Relaxed structures from a DFT study of an adlayer of SiH on Si-terminated CoSi2(111)

They can include metastable forms and reference structures, such as a clean host or a free molecule. Learned potentials proposed many of the starting structures, and made any amorphous part.

A slab (Co36H11Si83), relaxed in rev-vdW-DF2 with the first 54 atoms held:
130
Lattice="11.3475 0 0 -5.6737 9.8272 0 0 0 27.5" pbc="T T F"
Si 0 2.184 6
Si 3.783 2.184 6
Si 7.565 2.184 6
Si -1.891 5.46 6
Si 1.891 5.46 6
Si 5.674 5.46 6
Si -3.782 8.735 6
Si 0 8.735 6
Si 3.783 8.735 6
Co 1.891 1.092 6.772
Co 5.674 1.092 6.772
Co 9.456 1.092 6.772
Co 0 4.368 6.772
Co 3.783 4.368 6.772
Co 7.565 4.368 6.772
Co -1.891 7.643 6.772
Co 1.891 7.643 6.772
Co 5.674 7.643 6.772
Si 0 0 7.544
Si 3.783 0 7.544
Si 7.565 0 7.544
Si -1.891 3.276 7.544
Si 1.891 3.276 7.544
Si 5.674 3.276 7.544
Si -3.783 6.552 7.544
Si 0 6.552 7.544
Si 3.783 6.552 7.544
Si 1.891 1.092 9.088
Si 5.674 1.092 9.088
Si 9.456 1.092 9.088
Si 0 4.368 9.088
Si 3.783 4.368 9.088
Si 7.565 4.368 9.088
Si -1.891 7.643 9.088
Si 1.891 7.643 9.088
Si 5.674 7.643 9.088
Co 0 0 9.861
Co 3.783 0 9.861
Co 7.565 0 9.861
Co -1.891 3.276 9.861
Co 1.891 3.276 9.861
Co 5.674 3.276 9.861
Co -3.783 6.552 9.861
Co 0 6.552 9.861
Co 3.783 6.552 9.861
Si 0 2.184 10.633
Si 3.783 2.184 10.633
Si 7.565 2.184 10.633
Si -1.891 5.46 10.633
Si 1.891 5.46 10.633
Si 5.674 5.46 10.633
Si -3.782 8.735 10.633
Si 0 8.735 10.633
Si 3.783 8.735 10.633
Si 3.786 0.003 12.175
Si 7.563 0.013 12.177
Si 1.88 3.261 12.171
Si 5.668 3.289 12.175
Si 9.45 3.276 12.176
Si -0.007 6.549 12.178
Si 3.765 6.55 12.178
Si 7.568 6.539 12.181
Si -5.67 9.823 12.17
Co 3.782 2.189 12.947
Co 1.874 5.434 12.946
Co -3.766 8.724 12.945
Co 3.778 8.741 12.942
Co -0.009 2.175 12.956
Co 7.552 2.202 12.957
Co -1.884 5.453 12.982
Co 5.66 5.469 12.962
Co 0.001 8.741 12.956
Si 1.882 1.092 13.698
Si 5.666 1.098 13.727
Si 9.444 1.092 13.72
Si 3.768 4.371 13.721
Si 7.554 4.385 13.736
Si -1.879 7.641 13.744
Si 1.899 7.628 13.696
Si 5.664 7.664 13.704
Si -0.005 4.34 13.756
Si -0.036 2.148 15.237
Si 3.749 2.2 15.211
Si 7.538 2.226 15.22
Si 1.849 5.4 15.217
Si 5.638 5.527 15.221
Si -3.778 8.737 15.206
Si 0.051 8.73 15.223
Si 3.753 8.774 15.238
Si -1.881 5.446 15.256
Co 1.909 7.566 16.014
Co 1.89 1.052 16.059
Co 5.653 1.11 16.135
Co 9.34 1.102 16.085
Co 3.745 4.36 16.129
Co 7.513 4.427 16.147
Co 5.679 7.717 16.088
Co -0.019 4.303 16.176
Co -1.843 7.641 16.16
Si 5.643 3.284 16.552
Si -3.769 6.647 16.637
Si -1.914 9.819 16.566
Si 11.322 0.035 16.742
Si 9.334 3.288 16.747
Si 0.052 6.475 16.7
Si 3.79 6.597 16.652
Si 1.92 3.226 16.84
Si 1.854 9.762 16.763
Si 10.075 1.45 18.24
Si 5.641 6.957 18.245
Si 1.248 8.006 18.238
Si 2.152 1.313 18.327
Si -0.068 3.476 18.305
Si 3.758 4.851 18.348
Si 5.89 1.58 18.427
Si 7.237 4.964 18.39
Si -1.171 8.027 18.372
H 7.256 1.464 19.053
H 2.549 5.192 19.175
Si 4.129 0.422 19.325
H 1.157 0.741 19.303
H -2.951 5.187 19.321
Si 5.502 3.742 19.408
H -1.709 7.11 19.433
H 9.445 1.007 19.526
H 1.994 7.569 19.46
H 5.579 7.802 19.486
H -0.074 4.259 19.583
H 3.947 0.32 20.818
H 5.549 3.714 20.915

A slab (Co36H11Si83), relaxed in rev-vdW-DF2 with the first 54 atoms held:
130
Lattice="11.3475 0 0 -5.6737 9.8272 0 0 0 27.5" pbc="T T F"
Si 0 2.184 6
Si 3.783 2.184 6
Si 7.565 2.184 6
Si -1.891 5.46 6
Si 1.891 5.46 6
Si 5.674 5.46 6
Si -3.782 8.735 6
Si 0 8.735 6
Si 3.783 8.735 6
Co 1.891 1.092 6.772
Co 5.674 1.092 6.772
Co 9.456 1.092 6.772
Co 0 4.368 6.772
Co 3.783 4.368 6.772
Co 7.565 4.368 6.772
Co -1.891 7.643 6.772
Co 1.891 7.643 6.772
Co 5.674 7.643 6.772
Si 0 0 7.544
Si 3.783 0 7.544
Si 7.565 0 7.544
Si -1.891 3.276 7.544
Si 1.891 3.276 7.544
Si 5.674 3.276 7.544
Si -3.783 6.552 7.544
Si 0 6.552 7.544
Si 3.783 6.552 7.544
Si 1.891 1.092 9.088
Si 5.674 1.092 9.088
Si 9.456 1.092 9.088
Si 0 4.368 9.088
Si 3.783 4.368 9.088
Si 7.565 4.368 9.088
Si -1.891 7.643 9.088
Si 1.891 7.643 9.088
Si 5.674 7.643 9.088
Co 0 0 9.861
Co 3.783 0 9.861
Co 7.565 0 9.861
Co -1.891 3.276 9.861
Co 1.891 3.276 9.861
Co 5.674 3.276 9.861
Co -3.783 6.552 9.861
Co 0 6.552 9.861
Co 3.783 6.552 9.861
Si 0 2.184 10.633
Si 3.783 2.184 10.633
Si 7.565 2.184 10.633
Si -1.891 5.46 10.633
Si 1.891 5.46 10.633
Si 5.674 5.46 10.633
Si -3.782 8.735 10.633
Si 0 8.735 10.633
Si 3.783 8.735 10.633
Si 7.575 0.014 12.181
Si 1.881 3.253 12.169
Si 5.678 3.282 12.181
Si 9.455 3.274 12.181
Si -0.006 6.548 12.182
Si 7.559 6.549 12.178
Si 3.768 6.556 12.177
Si -5.666 9.818 12.174
Si -1.875 9.825 12.176
Co 3.787 2.179 12.941
Co 1.876 5.432 12.926
Co -3.762 8.729 12.945
Co -0.009 2.16 12.964
Co 7.567 2.193 12.98
Co -1.906 5.463 12.96
Co 5.66 5.473 12.951
Co 0.019 8.738 12.955
Co 3.786 8.744 12.954
Si 1.888 1.088 13.709
Si 5.675 1.093 13.731
Si -0.016 4.345 13.709
Si 3.774 4.369 13.698
Si 7.541 4.383 13.739
Si -1.874 7.647 13.732
Si 1.915 7.618 13.702
Si 5.67 7.662 13.715
Si 9.45 1.079 13.767
Si -0.04 2.141 15.245
Si 3.764 2.212 15.202
Si 1.866 5.387 15.195
Si -1.927 5.463 15.23
Si 5.622 5.533 15.225
Si -3.775 8.747 15.209
Si 0.086 8.728 15.225
Si 7.561 2.2 15.26
Si 3.77 8.746 15.264
Co 1.958 7.555 16.025
Co 1.929 1.106 16.087
Co 5.679 1.113 16.14
Co -0.064 4.348 16.06
Co 3.758 4.365 16.076
Co 7.491 4.438 16.14
Co -1.831 7.666 16.138
Co 5.698 7.724 16.067
Co 9.405 1.081 16.184
Si 3.804 0.019 16.509
Si 5.646 3.284 16.58
Si 0.076 6.493 16.608
Si 9.327 3.33 16.725
Si -3.739 6.651 16.687
Si 0.026 0.005 16.846
Si 1.853 3.237 16.799
Si 3.824 6.553 16.799
Si 1.859 9.762 16.813
Si -0.101 3.626 18.228
Si 1.236 7.963 18.236
Si 1.785 0.781 18.348
Si 10.104 1.568 18.294
Si 3.283 4.519 18.296
Si 5.7 6.948 18.258
Si 6.85 4.814 18.362
Si -1.226 7.69 18.393
Si 5.383 1.283 18.46
H 2.303 5.355 19.062
H 6.641 1.033 19.264
Si 5.041 3.471 19.331
H -1.549 6.5 19.257
H 1.506 1.835 19.387
H 7.915 4.727 19.42
H 2.003 7.516 19.444
Si -1.975 9.667 19.389
H -0.093 4.425 19.492
H 5.708 7.793 19.496
H 9.473 1.18 19.598
H 5.233 3.491 20.826
H -1.986 9.748 20.892

A slab (Co36H11Si83), relaxed in rev-vdW-DF2 with the first 54 atoms held:
130
Lattice="11.3475 0 0 -5.6737 9.8272 0 0 0 27.5" pbc="T T F"
Si 0 2.184 6
Si 3.783 2.184 6
Si 7.565 2.184 6
Si -1.891 5.46 6
Si 1.891 5.46 6
Si 5.674 5.46 6
Si -3.782 8.735 6
Si 0 8.735 6
Si 3.783 8.735 6
Co 1.891 1.092 6.772
Co 5.674 1.092 6.772
Co 9.456 1.092 6.772
Co 0 4.368 6.772
Co 3.783 4.368 6.772
Co 7.565 4.368 6.772
Co -1.891 7.643 6.772
Co 1.891 7.643 6.772
Co 5.674 7.643 6.772
Si 0 0 7.544
Si 3.783 0 7.544
Si 7.565 0 7.544
Si -1.891 3.276 7.544
Si 1.891 3.276 7.544
Si 5.674 3.276 7.544
Si -3.783 6.552 7.544
Si 0 6.552 7.544
Si 3.783 6.552 7.544
Si 1.891 1.092 9.088
Si 5.674 1.092 9.088
Si 9.456 1.092 9.088
Si 0 4.368 9.088
Si 3.783 4.368 9.088
Si 7.565 4.368 9.088
Si -1.891 7.643 9.088
Si 1.891 7.643 9.088
Si 5.674 7.643 9.088
Co 0 0 9.861
Co 3.783 0 9.861
Co 7.565 0 9.861
Co -1.891 3.276 9.861
Co 1.891 3.276 9.861
Co 5.674 3.276 9.861
Co -3.783 6.552 9.861
Co 0 6.552 9.861
Co 3.783 6.552 9.861
Si 0 2.184 10.633
Si 3.783 2.184 10.633
Si 7.565 2.184 10.633
Si -1.891 5.46 10.633
Si 1.891 5.46 10.633
Si 5.674 5.46 10.633
Si -3.782 8.735 10.633
Si 0 8.735 10.633
Si 3.783 8.735 10.633
Si 3.784 0.007 12.174
Si 7.558 0.015 12.179
Si 1.88 3.263 12.175
Si 5.674 3.269 12.182
Si 9.458 3.252 12.177
Si -3.764 6.531 12.179
Si -0.003 6.556 12.181
Si 3.774 6.561 12.182
Si -5.669 9.821 12.175
Co 1.88 5.45 12.942
Co 5.676 5.46 12.933
Co -3.766 8.715 12.926
Co 0.001 2.161 12.973
Co 3.776 2.184 12.951
Co 7.561 2.184 12.984
Co -1.872 5.428 12.958
Co -0.006 8.757 12.958
Co 3.772 8.757 12.953
Si 1.895 1.071 13.719
Si 0.015 4.335 13.748
Si 3.775 4.367 13.704
Si 7.566 4.371 13.728
Si -1.877 7.623 13.716
Si 1.878 7.642 13.704
Si 5.669 7.657 13.681
Si 5.659 1.105 13.757
Si 9.456 1.104 13.759
Si 3.724 2.195 15.23
Si -1.847 5.407 15.229
Si 1.861 5.431 15.217
Si 5.667 5.502 15.185
Si -3.733 8.705 15.187
Si 0.001 8.773 15.24
Si 3.707 8.793 15.238
Si 0.025 2.154 15.264
Si 7.561 2.188 15.271
Co 1.873 7.624 16.034
Co 5.656 7.675 16.023
Co 1.925 1.004 16.083
Co 3.763 4.405 16.073
Co 7.547 4.402 16.126
Co -1.871 7.566 16.061
Co 9.427 1.118 16.186
Co 5.622 1.16 16.151
Co 0.055 4.313 16.157
Si 5.651 3.318 16.537
Si -3.793 6.622 16.619
Si 3.76 6.626 16.557
Si 5.634 9.794 16.603
Si 0.031 6.477 16.717
Si 7.514 0.039 16.825
Si 9.379 3.309 16.767
Si -1.884 9.77 16.788
Si 1.999 3.189 16.912
Si 5.624 6.907 18.201
Si -1.175 8.016 18.246
Si 1.203 8.096 18.237
Si 1.54 0.444 18.331
Si 10.328 1.405 18.325
Si -0.099 3.58 18.294
Si 3.896 4.974 18.311
Si 5.065 1.558 18.431
Si 7.345 4.91 18.36
H -3.89 8.898 18.904
Si 2.796 2.223 19.023
H 2.69 5.348 19.129
H -2.837 5.197 19.268
Si 5.568 3.746 19.373
H 5.515 7.732 19.447
H 5.718 0.686 19.47
H -1.834 7.508 19.49
H 1.898 7.608 19.471
H 9.637 0.972 19.584
H -0.079 4.352 19.579
H 2.672 2.798 20.415
H 5.533 3.79 20.879

A slab (Co36H12Si84), relaxed in rev-vdW-DF2 with the first 54 atoms held:
132
Lattice="11.3475 0 0 -5.6737 9.8272 0 0 0 27.5" pbc="T T F"
Si 0 2.184 6
Si 3.783 2.184 6
Si 7.565 2.184 6
Si -1.891 5.46 6
Si 1.891 5.46 6
Si 5.674 5.46 6
Si -3.782 8.735 6
Si 0 8.735 6
Si 3.783 8.735 6
Co 1.891 1.092 6.772
Co 5.674 1.092 6.772
Co 9.456 1.092 6.772
Co 0 4.368 6.772
Co 3.783 4.368 6.772
Co 7.565 4.368 6.772
Co -1.891 7.643 6.772
Co 1.891 7.643 6.772
Co 5.674 7.643 6.772
Si 0 0 7.544
Si 3.783 0 7.544
Si 7.565 0 7.544
Si -1.891 3.276 7.544
Si 1.891 3.276 7.544
Si 5.674 3.276 7.544
Si -3.783 6.552 7.544
Si 0 6.552 7.544
Si 3.783 6.552 7.544
Si 1.891 1.092 9.088
Si 5.674 1.092 9.088
Si 9.456 1.092 9.088
Si 0 4.368 9.088
Si 3.783 4.368 9.088
Si 7.565 4.368 9.088
Si -1.891 7.643 9.088
Si 1.891 7.643 9.088
Si 5.674 7.643 9.088
Co 0 0 9.861
Co 3.783 0 9.861
Co 7.565 0 9.861
Co -1.891 3.276 9.861
Co 1.891 3.276 9.861
Co 5.674 3.276 9.861
Co -3.783 6.552 9.861
Co 0 6.552 9.861
Co 3.783 6.552 9.861
Si 0 2.184 10.633
Si 3.783 2.184 10.633
Si 7.565 2.184 10.633
Si -1.891 5.46 10.633
Si 1.891 5.46 10.633
Si 5.674 5.46 10.633
Si -3.782 8.735 10.633
Si 0 8.735 10.633
Si 3.783 8.735 10.633
Si 0.015 0.007 12.169
Si 7.575 0.012 12.178
Si -1.888 3.274 12.181
Si 1.895 3.258 12.167
Si 5.689 3.28 12.187
Si -0.007 6.542 12.176
Si 7.558 6.547 12.182
Si 3.78 6.561 12.169
Si -1.885 9.824 12.176
Co 3.8 2.177 12.945
Co 1.885 5.436 12.929
Co -3.775 8.73 12.948
Co 3.804 8.76 12.946
Co 0.003 2.179 12.964
Co 7.574 2.187 12.988
Co -1.909 5.457 12.961
Co 5.662 5.469 12.969
Co 0.003 8.737 12.953
Si 1.91 7.633 13.64
Si 1.894 1.093 13.701
Si 5.68 1.08 13.742
Si -0.005 4.363 13.723
Si 3.767 4.364 13.707
Si 7.544 4.373 13.748
Si -1.883 7.648 13.729
Si 5.669 7.659 13.723
Si 9.47 1.093 13.765
Si -0.008 2.193 15.242
Si 3.78 2.189 15.205
Si 1.854 5.413 15.215
Si -1.911 5.466 15.229
Si 5.595 5.499 15.245
Si 0.086 8.69 15.24
Si -3.791 8.751 15.211
Si 3.806 8.786 15.236
Si 7.576 2.165 15.268
Co 2.025 7.572 15.904
Co 1.935 1.109 16.069
Co 3.757 4.334 16.098
Co -0.045 4.423 16.091
Co -1.87 7.649 16.134
Co 5.696 7.693 16.118
Co 5.697 1.077 16.157
Co 9.46 1.103 16.192
Co 7.51 4.4 16.153
Si 3.806 0.003 16.525
Si 5.657 3.259 16.575
Si -3.768 6.589 16.576
Si 9.393 3.344 16.696
Si 1.858 3.245 16.791
Si 3.78 6.527 16.814
Si 0.077 6.597 16.777
Si 1.911 9.758 16.813
Si 0.062 0.003 16.867
Si -0.045 3.641 18.24
Si 1.475 7.888 18.159
Si 1.848 0.761 18.33
Si 10.149 1.589 18.3
Si 3.395 4.525 18.324
Si -2.137 7.325 18.427
Si 5.285 7.582 18.353
Si 5.402 1.073 18.474
Si 7.068 4.318 18.468
H 2.328 5.182 19.148
H -1.388 6.195 19.085
H 4.485 8.52 19.211
H 6.641 0.892 19.32
H 8.065 3.498 19.251
H 1.656 1.843 19.357
Si 5.035 3.278 19.36
Si 7.075 6.506 19.364
H 2.236 7.46 19.376
Si -1.999 9.444 19.364
H -0.021 4.407 19.525
H 9.509 1.198 19.597
H 5.185 3.306 20.86
H 7.197 6.535 20.866
H -2.121 9.579 20.86

A slab (Co36H12Si84), relaxed in rev-vdW-DF2 with the first 54 atoms held:
132
Lattice="11.3475 0 0 -5.6737 9.8272 0 0 0 27.5" pbc="T T F"
Si 0 2.184 6
Si 3.783 2.184 6
Si 7.565 2.184 6
Si -1.891 5.46 6
Si 1.891 5.46 6
Si 5.674 5.46 6
Si -3.782 8.735 6
Si 0 8.735 6
Si 3.783 8.735 6
Co 1.891 1.092 6.772
Co 5.674 1.092 6.772
Co 9.456 1.092 6.772
Co 0 4.368 6.772
Co 3.783 4.368 6.772
Co 7.565 4.368 6.772
Co -1.891 7.643 6.772
Co 1.891 7.643 6.772
Co 5.674 7.643 6.772
Si 0 0 7.544
Si 3.783 0 7.544
Si 7.565 0 7.544
Si -1.891 3.276 7.544
Si 1.891 3.276 7.544
Si 5.674 3.276 7.544
Si -3.783 6.552 7.544
Si 0 6.552 7.544
Si 3.783 6.552 7.544
Si 1.891 1.092 9.088
Si 5.674 1.092 9.088
Si 9.456 1.092 9.088
Si 0 4.368 9.088
Si 3.783 4.368 9.088
Si 7.565 4.368 9.088
Si -1.891 7.643 9.088
Si 1.891 7.643 9.088
Si 5.674 7.643 9.088
Co 0 0 9.861
Co 3.783 0 9.861
Co 7.565 0 9.861
Co -1.891 3.276 9.861
Co 1.891 3.276 9.861
Co 5.674 3.276 9.861
Co -3.783 6.552 9.861
Co 0 6.552 9.861
Co 3.783 6.552 9.861
Si 0 2.184 10.633
Si 3.783 2.184 10.633
Si 7.565 2.184 10.633
Si -1.891 5.46 10.633
Si 1.891 5.46 10.633
Si 5.674 5.46 10.633
Si -3.782 8.735 10.633
Si 0 8.735 10.633
Si 3.783 8.735 10.633
Si 7.538 6.561 12.149
Si 0.023 0.016 12.173
Si 3.78 0.012 12.166
Si 7.547 0.021 12.189
Si 1.891 3.262 12.172
Si 5.67 3.26 12.169
Si 9.438 3.277 12.164
Si 3.799 6.537 12.176
Si -0.007 6.561 12.167
Co 1.889 5.439 12.925
Co -1.925 5.483 12.93
Co 3.806 8.747 12.906
Co -0.01 2.204 12.954
Co 3.78 2.183 12.968
Co 7.553 2.196 13.042
Co 5.69 5.436 13.001
Co -3.771 8.728 12.986
Co -0.031 8.748 13.009
Si 1.901 7.649 13.612
Si 1.878 1.105 13.718
Si 9.461 1.09 13.717
Si -0.007 4.38 13.7
Si 3.768 4.356 13.732
Si 5.668 7.644 13.708
Si 5.655 1.101 13.786
Si 7.566 4.357 13.752
Si -1.893 7.664 13.754
Si -1.909 5.487 15.1
Si -0.021 2.21 15.221
Si 1.859 5.457 15.184
Si -3.782 8.73 15.246
Si 3.794 8.758 15.167
Si 3.742 2.193 15.256
Si 7.587 2.189 15.339
Si 5.674 5.428 15.256
Si 0.01 8.727 15.305
Co 1.991 7.624 15.873
Co 9.441 1.016 16.09
Co 1.856 1.082 16.088
Co -0.044 4.458 16.069
Co 5.677 7.611 16.115
Co 5.62 1.126 16.229
Co 3.796 4.342 16.155
Co -1.918 7.558 16.427
Co 7.72 4.404 16.466
Si 3.755 6.56 16.555
Si 7.492 6.583 16.632
Si 1.856 3.328 16.71
Si 5.726 3.3 16.666
Si 5.655 9.744 16.664
Si -1.931 9.82 16.653
Si -1.75 3.094 16.815
Si 0.227 6.675 16.843
Si 1.869 9.799 16.796
Si -1.612 5.362 17.54
Si 1.538 8.004 18.23
Si 1.267 1.447 18.278
Si 10.236 1.365 18.314
H 1.607 3.086 18.416
Si 3.734 4.97 18.393
Si 5.219 7.218 18.397
Si 5.046 1.299 18.54
Si 7.203 4.29 18.748
Si -2.455 7.944 18.715
H -1.607 5.336 19.041
H 2.41 5.224 19.062
H 4.562 8.326 19.166
H 2.454 7.542 19.315
Si 2.974 0.374 19.428
H 6.012 0.561 19.434
H 8.173 3.388 19.472
Si 5.108 3.473 19.512
H 9.541 0.918 19.56
Si 7.134 6.517 19.572
H -1.233 7.653 19.556
H 3.027 0.445 20.934
H 5.094 3.446 21.02
H 6.974 6.632 21.065

A slab (Co36H15Si87), relaxed in rev-vdW-DF2 with the first 54 atoms held:
138
Lattice="11.3475 0 0 -5.6737 9.8272 0 0 0 27.5" pbc="T T F"
Si 0 2.184 6
Si 3.783 2.184 6
Si 7.565 2.184 6
Si -1.891 5.46 6
Si 1.891 5.46 6
Si 5.674 5.46 6
Si -3.782 8.735 6
Si 0 8.735 6
Si 3.783 8.735 6
Co 1.891 1.092 6.772
Co 5.674 1.092 6.772
Co 9.456 1.092 6.772
Co 0 4.368 6.772
Co 3.783 4.368 6.772
Co 7.565 4.368 6.772
Co -1.891 7.643 6.772
Co 1.891 7.643 6.772
Co 5.674 7.643 6.772
Si 0 0 7.544
Si 3.783 0 7.544
Si 7.565 0 7.544
Si -1.891 3.276 7.544
Si 1.891 3.276 7.544
Si 5.674 3.276 7.544
Si -3.783 6.552 7.544
Si 0 6.552 7.544
Si 3.783 6.552 7.544
Si 1.891 1.092 9.088
Si 5.674 1.092 9.088
Si 9.456 1.092 9.088
Si 0 4.368 9.088
Si 3.783 4.368 9.088
Si 7.565 4.368 9.088
Si -1.891 7.643 9.088
Si 1.891 7.643 9.088
Si 5.674 7.643 9.088
Co 0 0 9.861
Co 3.783 0 9.861
Co 7.565 0 9.861
Co -1.891 3.276 9.861
Co 1.891 3.276 9.861
Co 5.674 3.276 9.861
Co -3.783 6.552 9.861
Co 0 6.552 9.861
Co 3.783 6.552 9.861
Si 0 2.184 10.633
Si 3.783 2.184 10.633
Si 7.565 2.184 10.633
Si -1.891 5.46 10.633
Si 1.891 5.46 10.633
Si 5.674 5.46 10.633
Si -3.782 8.735 10.633
Si 0 8.735 10.633
Si 3.783 8.735 10.633
Si -0.006 6.551 12.149
Si 7.524 6.566 12.136
Si 0.028 0 12.176
Si 3.786 0.007 12.153
Si 7.551 0.011 12.19
Si 1.898 3.28 12.162
Si 5.66 3.28 12.167
Si 9.451 3.277 12.159
Si 3.786 6.539 12.176
Co -1.932 5.476 12.936
Co 3.8 8.737 12.933
Co 0.012 2.2 12.957
Co 3.779 2.18 12.963
Co 7.556 2.216 13.014
Co 1.867 5.465 12.959
Co 5.673 5.454 13.034
Co -3.765 8.73 13.026
Co -0.015 8.714 13.006
Si 1.901 1.1 13.728
Si 5.655 1.082 13.729
Si 9.461 1.095 13.692
Si -0.014 4.387 13.691
Si 3.757 4.366 13.702
Si 7.535 4.381 13.719
Si 1.905 7.644 13.707
Si 5.673 7.638 13.733
Si -1.889 7.652 13.653
Si -1.955 5.518 15.095
Si 0.037 2.212 15.193
Si 3.799 2.168 15.244
Si 1.848 5.486 15.234
Si 3.825 8.728 15.183
Si 7.485 2.26 15.284
Si 5.634 5.403 15.327
Si -3.729 8.711 15.283
Si -0.013 8.653 15.292
Co 3.698 4.321 16.036
Co 5.655 1.044 16.128
Co 9.487 1.066 16.074
Co -0.152 4.44 16.092
Co 1.973 7.691 16.087
Co 1.916 1.067 16.183
Co 5.666 7.665 16.184
Si 7.591 0.03 16.473
Co 7.573 4.42 16.522
Si 0.007 0 16.567
Si 9.41 3.155 16.578
Co -1.849 7.506 16.584
Si -1.883 9.784 16.645
Si 1.827 3.286 16.718
Si 3.787 6.559 16.719
Si 7.462 6.611 16.686
Si 5.546 3.18 16.898
Si 0.262 6.544 16.893
Si -1.808 5.351 17.5
Si 0.042 3.432 18.215
Si 3.392 4.858 18.247
Si 10.072 1.455 18.327
Si 6.105 0.659 18.381
Si 1.957 8.444 18.416
Si 2.327 1.17 18.502
Si 5.813 7.829 18.508
Si -1.974 7.861 18.835
Si 7.23 4.571 18.867
H 2.09 5.356 18.945
H -1.672 5.261 18.986
H 6.93 1.665 19.135
H 2.562 2.533 19.134
H 3.196 8.884 19.142
Si 5.094 3.703 19.239
Si 0.776 6.621 19.24
H 4.641 7.303 19.293
Si 0.43 0.172 19.401
H 9 1.569 19.365
H 0.161 4.175 19.512
Si 4.158 0.152 19.595
H 8.105 3.609 19.628
Si -3.842 6.748 19.733
H -0.734 7.214 19.678
H 4.883 2.913 20.499
H 0.913 6.098 20.649
H 0.198 0.2 20.892
H 4.183 0.339 21.09
H 7.261 6.905 21.21

A slab (Co36H15Si87), relaxed in rev-vdW-DF2 with the first 54 atoms held:
138
Lattice="11.3475 0 0 -5.6737 9.8272 0 0 0 27.5" pbc="T T F"
Si 0 2.184 6
Si 3.783 2.184 6
Si 7.565 2.184 6
Si -1.891 5.46 6
Si 1.891 5.46 6
Si 5.674 5.46 6
Si -3.782 8.735 6
Si 0 8.735 6
Si 3.783 8.735 6
Co 1.891 1.092 6.772
Co 5.674 1.092 6.772
Co 9.456 1.092 6.772
Co 0 4.368 6.772
Co 3.783 4.368 6.772
Co 7.565 4.368 6.772
Co -1.891 7.643 6.772
Co 1.891 7.643 6.772
Co 5.674 7.643 6.772
Si 0 0 7.544
Si 3.783 0 7.544
Si 7.565 0 7.544
Si -1.891 3.276 7.544
Si 1.891 3.276 7.544
Si 5.674 3.276 7.544
Si -3.783 6.552 7.544
Si 0 6.552 7.544
Si 3.783 6.552 7.544
Si 1.891 1.092 9.088
Si 5.674 1.092 9.088
Si 9.456 1.092 9.088
Si 0 4.368 9.088
Si 3.783 4.368 9.088
Si 7.565 4.368 9.088
Si -1.891 7.643 9.088
Si 1.891 7.643 9.088
Si 5.674 7.643 9.088
Co 0 0 9.861
Co 3.783 0 9.861
Co 7.565 0 9.861
Co -1.891 3.276 9.861
Co 1.891 3.276 9.861
Co 5.674 3.276 9.861
Co -3.783 6.552 9.861
Co 0 6.552 9.861
Co 3.783 6.552 9.861
Si 0 2.184 10.633
Si 3.783 2.184 10.633
Si 7.565 2.184 10.633
Si -1.891 5.46 10.633
Si 1.891 5.46 10.633
Si 5.674 5.46 10.633
Si -3.782 8.735 10.633
Si 0 8.735 10.633
Si 3.783 8.735 10.633
Si 7.552 6.561 12.147
Si -1.902 9.811 12.134
Si 7.575 0.009 12.159
Si 1.905 3.284 12.174
Si 5.666 3.285 12.16
Si 9.43 3.296 12.187
Si -0.012 6.551 12.151
Si 3.783 6.56 12.162
Si -5.66 9.822 12.177
Co 0.004 2.201 12.933
Co 3.787 2.137 12.971
Co 7.533 2.19 13.024
Co -1.916 5.489 13.002
Co 1.88 5.492 12.964
Co 5.673 5.478 12.951
Co -3.765 8.733 13.042
Co 0.001 8.736 12.976
Co 3.78 8.732 12.982
Si 3.765 4.362 13.639
Si 1.871 1.107 13.729
Si 5.662 1.086 13.702
Si 9.464 1.107 13.696
Si -0.007 4.394 13.7
Si 7.551 4.396 13.748
Si -1.891 7.639 13.686
Si 1.904 7.64 13.744
Si 5.673 7.641 13.729
Si 0.012 8.692 15.136
Si 3.794 2.11 15.237
Si 0.011 2.252 15.187
Si 5.651 5.463 15.207
Si 3.796 8.731 15.236
Si 7.497 2.205 15.289
Si -1.891 5.545 15.289
Si 1.864 5.496 15.254
Si -3.736 8.711 15.298
Co 3.783 4.272 15.902
Co -0.036 4.405 16.042
Co 9.505 1.142 16.076
Co 1.857 1.13 16.189
Co 7.47 4.411 16.214
Co 5.694 7.637 16.221
Co 1.935 7.73 16.315
Si -0.008 0.015 16.529
Co 5.668 0.963 16.543
Si 9.387 3.365 16.602
Co -1.711 7.665 16.559
Si 3.652 0.052 16.73
Si 7.727 0.111 16.653
Si 5.588 3.249 16.674
Si 3.803 6.42 16.697
Si -3.721 6.581 16.704
Si 1.815 3.328 16.857
Si 0.237 6.267 17.177
Si 0.124 8.663 17.518
Si -0.232 3.545 18.225
Si 3.396 4.582 18.187
Si 9.836 1.518 18.332
Si 1.942 1.01 18.525
Si 7.112 4.402 18.528
Si 2.571 7.771 18.549
Si 5.52 7.837 18.462
Si -2.329 7.461 18.804
Si 5.378 1.259 18.889
H 0.395 8.607 18.999
H 2.673 9.175 19.139
H 8.638 1.696 19.215
H 4.103 7.47 19.178
H 2.276 2.278 19.278
Si 5.049 3.524 19.441
H 8.155 3.713 19.362
H -0.506 4.412 19.425
H -1.524 6.368 19.448
Si 0.003 0.128 19.456
Si 1.098 6.27 19.538
H 6.659 0.964 19.631
Si 6.988 6.49 19.593
Si -2.045 9.641 19.69
H 1.692 5.112 20.281
H 0.264 6.969 20.582
H 5.005 3.807 20.923
H -0.068 0.168 20.959
H 6.936 6.45 21.097
H -2.353 9.814 21.155
